Relaxed crystal structures

GaAl(PO4)2 (P3221), relaxed in r2SCAN:
{"group": "P3_221", "cell": {"a": 4.93, "c": 21.992}, "sites": [["Ga", "3a", 0.4707, 0, "2/3"], ["Al", "3b", 0.4502, 0, "1/6"], ["P", "6c", 0.4627, 0.0043, 0.4172], ["O", "6c", 0.1078, 0.7033, 0.1345], ["O", "6c", 0.1015, 0.6817, 0.638], ["O", "6c", 0.1374, 0.7424, 0.3976], ["O", "6c", 0.1521, 0.7245, 0.8921]]}

BaTi(PO4)2 (C2/m), relaxed in r2SCAN:
{"group": "C2/m", "cell": {"a": 8.29, "b": 5.202, "c": 7.738, "beta": 94.3}, "sites": [["Ba", "2a", 0, 0, 0], ["Ti", "2c", 0, 0, 0.5], ["P", "4i", 0.3654, 0, 0.7081], ["O", "4i", 0.2232, 0, 0.5699], ["O", "4i", 0.3158, 0, 0.8922], ["O", "8j", 0.0302, 0.2592, 0.3205]]}

BaZr(PO4)2 (C2/m), relaxed in r2SCAN:
{"group": "C2/m", "cell": {"a": 8.564, "b": 5.331, "c": 7.907, "beta": 93.35}, "sites": [["Ba", "2a", 0, 0, 0], ["Zr", "2c", 0, 0, 0.5], ["P", "4i", 0.3635, 0, 0.7211], ["O", "4i", 0.2284, 0, 0.5851], ["O", "4i", 0.3123, 0, 0.9005], ["O", "8j", 0.0355, 0.2647, 0.3093]]}
